Relaxed structures from a DFT study of MeSH adsorbed on bare Cu(111)

They can include metastable forms and reference structures, such as a clean host or a free molecule. Learned potentials proposed many of the starting structures, and made any amorphous part.

A slab (CCu64H4S), relaxed in r2SCAN+rVV10 with the first 32 atoms held:
70
Lattice="10.07 0 0 -5.035 8.7209 0 0 0 27" pbc="T T F"
Cu 0 1.454 5
Cu 2.518 1.454 5
Cu 5.035 1.454 5
Cu 7.553 1.454 5
Cu -1.259 3.634 5
Cu 1.259 3.634 5
Cu 3.776 3.634 5
Cu 6.294 3.634 5
Cu -2.518 5.814 5
Cu 0 5.814 5
Cu 2.518 5.814 5
Cu 5.035 5.814 5
Cu -3.776 7.994 5
Cu -1.259 7.994 5
Cu 1.259 7.994 5
Cu 3.776 7.994 5
Cu 1.259 0.727 7.056
Cu 3.776 0.727 7.056
Cu 6.294 0.727 7.056
Cu 8.811 0.727 7.056
Cu 0 2.907 7.056
Cu 2.518 2.907 7.056
Cu 5.035 2.907 7.056
Cu 7.553 2.907 7.056
Cu -1.259 5.087 7.056
Cu 1.259 5.087 7.056
Cu 3.776 5.087 7.056
Cu 6.294 5.087 7.056
Cu -2.518 7.267 7.056
Cu 0 7.267 7.056
Cu 2.518 7.267 7.056
Cu 5.035 7.267 7.056
Cu 2.481 0.02 9.094
Cu 5.001 0.021 9.093
Cu 7.515 0.021 9.096
Cu 10.03 0.02 9.089
Cu 1.222 2.2 9.097
Cu 3.74 2.201 9.1
Cu 6.257 2.198 9.092
Cu 8.773 2.198 9.089
Cu -0.036 4.38 9.09
Cu 2.482 4.382 9.097
Cu 5 4.382 9.098
Cu 7.513 4.399 9.122
Cu -1.311 6.554 9.118
Cu 1.224 6.564 9.089
Cu 3.74 6.564 9.092
Cu 6.271 6.553 9.124
Cu -0.048 1.48 11.132
Cu 2.47 1.484 11.135
Cu 4.988 1.478 11.137
Cu 7.507 1.477 11.13
Cu -1.293 3.639 11.104
Cu 6.236 3.639 11.113
Cu 1.217 3.657 11.128
Cu 3.726 3.658 11.132
Cu -0.02 5.837 11.103
Cu 2.47 5.841 11.133
Cu 4.964 5.838 11.115
Cu -3.833 8.046 11.108
Cu -1.297 8.04 11.11
Cu 1.213 8.02 11.129
Cu 3.727 8.023 11.126
Cu -2.559 5.84 11.258
S -2.712 5.915 13.565
H -2.203 7.135 13.833
H -0.407 5.222 13.868
H -1.578 3.899 14.043
C -1.366 4.937 14.301
H -1.373 5.065 15.381

A slab (CCu64H4S), relaxed in r2SCAN+rVV10 with the first 32 atoms held:
70
Lattice="10.07 0 0 -5.035 8.7209 0 0 0 27" pbc="T T F"
Cu 0 1.454 5
Cu 2.518 1.454 5
Cu 5.035 1.454 5
Cu 7.553 1.454 5
Cu -1.259 3.634 5
Cu 1.259 3.634 5
Cu 3.776 3.634 5
Cu 6.294 3.634 5
Cu -2.518 5.814 5
Cu 0 5.814 5
Cu 2.518 5.814 5
Cu 5.035 5.814 5
Cu -3.776 7.994 5
Cu -1.259 7.994 5
Cu 1.259 7.994 5
Cu 3.776 7.994 5
Cu 1.259 0.727 7.056
Cu 3.776 0.727 7.056
Cu 6.294 0.727 7.056
Cu 8.811 0.727 7.056
Cu 0 2.907 7.056
Cu 2.518 2.907 7.056
Cu 5.035 2.907 7.056
Cu 7.553 2.907 7.056
Cu -1.259 5.087 7.056
Cu 1.259 5.087 7.056
Cu 3.776 5.087 7.056
Cu 6.294 5.087 7.056
Cu -2.518 7.267 7.056
Cu 0 7.267 7.056
Cu 2.518 7.267 7.056
Cu 5.035 7.267 7.056
Cu 2.48 0.022 9.095
Cu 4.996 0.021 9.089
Cu 7.516 0.02 9.092
Cu 10.037 0.022 9.091
Cu 1.223 2.199 9.092
Cu 3.739 2.2 9.093
Cu 6.257 2.2 9.097
Cu 8.775 2.201 9.1
Cu -0.036 4.381 9.092
Cu 2.479 4.399 9.124
Cu 4.998 4.381 9.095
Cu 7.516 4.382 9.097
Cu -1.297 6.565 9.088
Cu 1.237 6.554 9.121
Cu 3.725 6.554 9.121
Cu 6.258 6.564 9.091
Cu -0.047 1.48 11.136
Cu 2.471 1.478 11.129
Cu 4.988 1.478 11.133
Cu 7.506 1.484 11.134
Cu 1.197 3.643 11.111
Cu 3.742 3.64 11.114
Cu -1.31 3.658 11.132
Cu 6.253 3.657 11.129
Cu -2.563 5.842 11.131
Cu -0.071 5.836 11.103
Cu 5.014 5.839 11.111
Cu -3.82 8.022 11.13
Cu -1.307 8.021 11.124
Cu 1.203 8.044 11.108
Cu 3.74 8.043 11.105
Cu 2.469 5.843 11.259
S 2.641 5.852 13.567
H 0.37 6.656 13.84
H 2.954 7.142 13.809
H 0.539 4.905 14.082
C 0.976 5.878 14.303
H 1.059 6.02 15.379

A slab (CCu64H4S), relaxed in r2SCAN+rVV10 with the first 32 atoms held:
70
Lattice="10.07 0 0 -5.035 8.7209 0 0 0 27" pbc="T T F"
Cu 0 1.454 5
Cu 2.518 1.454 5
Cu 5.035 1.454 5
Cu 7.553 1.454 5
Cu -1.259 3.634 5
Cu 1.259 3.634 5
Cu 3.776 3.634 5
Cu 6.294 3.634 5
Cu -2.518 5.814 5
Cu 0 5.814 5
Cu 2.518 5.814 5
Cu 5.035 5.814 5
Cu -3.776 7.994 5
Cu -1.259 7.994 5
Cu 1.259 7.994 5
Cu 3.776 7.994 5
Cu 1.259 0.727 7.056
Cu 3.776 0.727 7.056
Cu 6.294 0.727 7.056
Cu 8.811 0.727 7.056
Cu 0 2.907 7.056
Cu 2.518 2.907 7.056
Cu 5.035 2.907 7.056
Cu 7.553 2.907 7.056
Cu -1.259 5.087 7.056
Cu 1.259 5.087 7.056
Cu 3.776 5.087 7.056
Cu 6.294 5.087 7.056
Cu -2.518 7.267 7.056
Cu 0 7.267 7.056
Cu 2.518 7.267 7.056
Cu 5.035 7.267 7.056
Cu 2.479 0.023 9.091
Cu 5.013 0.011 9.123
Cu 7.501 0.014 9.119
Cu 10.034 0.023 9.091
Cu 1.222 2.201 9.095
Cu 3.735 2.201 9.088
Cu 6.256 2.201 9.092
Cu 8.778 2.202 9.091
Cu -0.036 4.38 9.094
Cu 2.479 4.379 9.09
Cu 4.997 4.381 9.097
Cu 7.516 4.382 9.099
Cu -1.294 6.563 9.098
Cu 1.221 6.578 9.123
Cu 3.74 6.562 9.092
Cu 6.257 6.563 9.097
Cu -0.046 1.48 11.129
Cu 2.469 1.482 11.127
Cu 4.977 1.502 11.105
Cu 7.516 1.503 11.102
Cu -1.305 3.66 11.135
Cu 1.213 3.657 11.129
Cu 3.729 3.659 11.132
Cu 6.245 3.666 11.131
Cu -2.569 5.84 11.132
Cu -0.06 5.821 11.113
Cu 2.487 5.818 11.108
Cu 4.992 5.838 11.132
Cu -3.825 8.022 11.133
Cu -1.331 8.021 11.114
Cu 3.752 8.018 11.11
Cu 1.216 8.024 11.258
S 1.209 7.854 13.565
H 2.52 7.691 13.833
H 6.778 1.481 13.863
H 5.052 1.113 14.054
C 6.062 0.787 14.302
H 6.18 0.716 15.382

A slab (CCu64H4S), relaxed in rev-vdW-DF2 with the first 32 atoms held:
70
Lattice="10.204 0 0 -5.102 8.8369 0 0 0 27.3591" pbc="T T F"
Cu 0 1.473 5.066
Cu 2.551 1.473 5.066
Cu 5.102 1.473 5.066
Cu 7.653 1.473 5.066
Cu -1.276 3.682 5.066
Cu 1.276 3.682 5.066
Cu 3.826 3.682 5.066
Cu 6.378 3.682 5.066
Cu -2.551 5.891 5.066
Cu 0 5.891 5.066
Cu 2.551 5.891 5.066
Cu 5.102 5.891 5.066
Cu -3.826 8.1 5.066
Cu -1.276 8.1 5.066
Cu 1.276 8.1 5.066
Cu 3.826 8.1 5.066
Cu 1.276 0.737 7.15
Cu 3.826 0.737 7.15
Cu 6.378 0.737 7.15
Cu 8.928 0.737 7.15
Cu 0 2.946 7.15
Cu 2.551 2.946 7.15
Cu 5.102 2.946 7.15
Cu 7.653 2.946 7.15
Cu -1.276 5.155 7.15
Cu 1.276 5.155 7.15
Cu 3.826 5.155 7.15
Cu 6.378 5.155 7.15
Cu -2.551 7.364 7.15
Cu 0 7.364 7.15
Cu 2.552 7.364 7.15
Cu 5.102 7.364 7.15
Cu 2.517 0.02 9.215
Cu 5.066 0.019 9.209
Cu 7.619 0.019 9.211
Cu 10.175 0.021 9.208
Cu 1.243 2.225 9.209
Cu 3.792 2.227 9.21
Cu 6.343 2.228 9.215
Cu 8.895 2.228 9.217
Cu -0.033 4.437 9.209
Cu 5.068 4.438 9.213
Cu 7.619 4.439 9.216
Cu 2.516 4.456 9.242
Cu 1.258 6.639 9.239
Cu 3.778 6.639 9.241
Cu 6.344 6.649 9.209
Cu -1.311 6.651 9.205
Cu -0.066 5.911 11.246
Cu -0.04 1.497 11.283
Cu 2.51 1.494 11.278
Cu 5.061 1.494 11.281
Cu 7.612 1.5 11.282
Cu -1.321 3.704 11.278
Cu 1.222 3.688 11.255
Cu 3.797 3.684 11.259
Cu 6.341 3.703 11.278
Cu -2.592 5.916 11.28
Cu 5.086 5.915 11.258
Cu -3.865 8.126 11.278
Cu -1.317 8.124 11.275
Cu 1.226 8.146 11.257
Cu 3.796 8.148 11.25
Cu 2.506 5.916 11.41
S 2.7 5.962 13.755
H 0.283 6.136 14.048
H 2.653 7.301 13.985
H 0.921 4.484 14.305
C 1.086 5.549 14.512
H 1.137 5.721 15.594

A slab (CCu64H4S), relaxed in vdW-DF2 with the first 32 atoms held:
70
Lattice="10.6168 0 0 -5.3084 9.1944 0 0 0 28.4661" pbc="T T F"
Cu 0 1.533 5.271
Cu 2.655 1.533 5.271
Cu 5.308 1.533 5.271
Cu 7.963 1.533 5.271
Cu -1.327 3.831 5.271
Cu 1.327 3.831 5.271
Cu 3.981 3.831 5.271
Cu 6.636 3.831 5.271
Cu -2.655 6.13 5.271
Cu 0 6.13 5.271
Cu 2.655 6.13 5.271
Cu 5.308 6.13 5.271
Cu -3.981 8.428 5.271
Cu -1.327 8.428 5.271
Cu 1.327 8.428 5.271
Cu 3.981 8.428 5.271
Cu 1.327 0.766 7.439
Cu 3.981 0.766 7.439
Cu 6.636 0.766 7.439
Cu 9.289 0.766 7.439
Cu 0 3.065 7.439
Cu 2.655 3.065 7.439
Cu 5.308 3.065 7.439
Cu 7.963 3.065 7.439
Cu -1.327 5.363 7.439
Cu 1.327 5.363 7.439
Cu 3.981 5.363 7.439
Cu 6.636 5.363 7.439
Cu -2.655 7.662 7.439
Cu 0 7.662 7.439
Cu 2.655 7.662 7.439
Cu 5.308 7.662 7.439
Cu 2.63 0.014 9.587
Cu 5.281 0.013 9.577
Cu 7.939 0.013 9.58
Cu 10.597 0.014 9.577
Cu 1.305 2.308 9.577
Cu 3.956 2.31 9.577
Cu 6.611 2.312 9.586
Cu 9.265 2.312 9.587
Cu -0.024 4.61 9.577
Cu 2.63 4.633 9.621
Cu 5.284 4.611 9.582
Cu 7.938 4.612 9.586
Cu -1.354 6.914 9.574
Cu 1.321 6.9 9.617
Cu 3.938 6.9 9.622
Cu 6.612 6.912 9.577
Cu -0.023 1.547 11.744
Cu 2.631 1.543 11.743
Cu 5.283 1.544 11.745
Cu 7.937 1.551 11.745
Cu -1.357 3.842 11.742
Cu 1.289 3.823 11.71
Cu 3.972 3.82 11.716
Cu 6.615 3.842 11.743
Cu -2.678 6.145 11.745
Cu -0.056 6.14 11.704
Cu 5.314 6.142 11.714
Cu -4.002 8.443 11.742
Cu -1.353 8.442 11.74
Cu 1.292 8.468 11.713
Cu 3.969 8.468 11.712
Cu 2.625 6.142 11.899
S 2.782 6.185 14.468
H 0.35 5.894 14.672
H 2.479 7.484 14.686
H 1.266 4.399 14.969
C 1.218 5.468 15.17
H 1.188 5.648 16.242

A slab (CCu64H4S), relaxed in RPBE with the first 32 atoms held:
70
Lattice="10.3882 0 0 -5.1941 8.9965 0 0 0 27.8532" pbc="T T F"
Cu 0 1.5 5.158
Cu 2.598 1.5 5.158
Cu 5.194 1.5 5.158
Cu 7.792 1.5 5.158
Cu -1.299 3.749 5.158
Cu 1.299 3.749 5.158
Cu 3.895 3.749 5.158
Cu 6.493 3.749 5.158
Cu -2.598 5.998 5.158
Cu 0 5.998 5.158
Cu 2.598 5.998 5.158
Cu 5.194 5.998 5.158
Cu -3.895 8.247 5.158
Cu -1.299 8.247 5.158
Cu 1.299 8.247 5.158
Cu 3.895 8.247 5.158
Cu 1.299 0.75 7.279
Cu 3.895 0.75 7.279
Cu 6.493 0.75 7.279
Cu 9.089 0.75 7.279
Cu 0 2.999 7.279
Cu 2.598 2.999 7.279
Cu 5.194 2.999 7.279
Cu 7.792 2.999 7.279
Cu -1.299 5.248 7.279
Cu 1.299 5.248 7.279
Cu 3.895 5.248 7.279
Cu 6.493 5.248 7.279
Cu -2.598 7.497 7.279
Cu 0 7.497 7.279
Cu 2.598 7.497 7.279
Cu 5.194 7.497 7.279
Cu 2.562 0.02 9.375
Cu 5.157 0.019 9.37
Cu 7.756 0.02 9.373
Cu 10.356 0.019 9.371
Cu 1.265 2.266 9.37
Cu 3.86 2.268 9.371
Cu 6.457 2.269 9.378
Cu 9.055 2.269 9.379
Cu -0.035 4.519 9.372
Cu 2.561 4.541 9.412
Cu 5.159 4.518 9.375
Cu 7.756 4.519 9.377
Cu -1.334 6.77 9.371
Cu 1.28 6.757 9.409
Cu 3.842 6.758 9.412
Cu 6.457 6.769 9.372
Cu 1.243 3.755 11.445
Cu 1.248 8.294 11.448
Cu -0.042 1.524 11.473
Cu 2.555 1.521 11.468
Cu 5.15 1.523 11.473
Cu 7.748 1.529 11.474
Cu -1.345 3.771 11.472
Cu 3.865 3.754 11.454
Cu 6.454 3.77 11.471
Cu -2.639 6.023 11.472
Cu -0.067 6.017 11.451
Cu 5.176 6.018 11.453
Cu -3.935 8.273 11.467
Cu -1.342 8.272 11.467
Cu 3.86 8.294 11.451
Cu 2.549 6.018 11.655
S 2.704 6.2 14.11
H 1.801 7.183 14.336
H 0.797 4.725 14.559
H 2.385 3.949 14.835
C 1.796 4.861 14.986
H 1.745 5.099 16.055
